Relaxed crystal structures

AgCu2GeTe4 (I-42m), relaxed in r2SCAN+rVV10:
{"group": "I-42m", "cell": {"a": 6.087, "c": 11.77}, "sites": [["Ag", "2a", 0, 0, 0], ["Cu", "4d", 0, 0.5, 0.25], ["Ge", "2b", 0, 0, 0.5], ["Te", "8i", 0.2424, 0.2424, 0.3648]]}

RbAg3Te2 (C2/m), relaxed in r2SCANh:
{"group": "C2/m", "cell": {"a": 17.675, "b": 4.619, "c": 9.297, "beta": 112.83}, "sites": [["Rb", "4i", 0.1336, 0, 0.0466], ["Ag", "4i", 0.0656, 0, 0.4125], ["Ag", "4i", 0.3076, 0, 0.5424], ["Ag", "4i", 0.4127, 0, 0.3761], ["Te", "4i", 0.2025, 0, 0.7014], ["Te", "4i", 0.479, 0, 0.7712]]}

NdAg3Te3 (R-3), relaxed in r2SCAN+rVV10:
{"group": "R-3", "cell": {"a": 7.828, "c": 22.052}, "sites": [["Ag", "18f", 0.0028, 0.3652, 0.1278], ["Nd", "6c", 0, 0, 0.3339], ["Te", "18f", 0.0019, 0.3135, 0.9239]]}
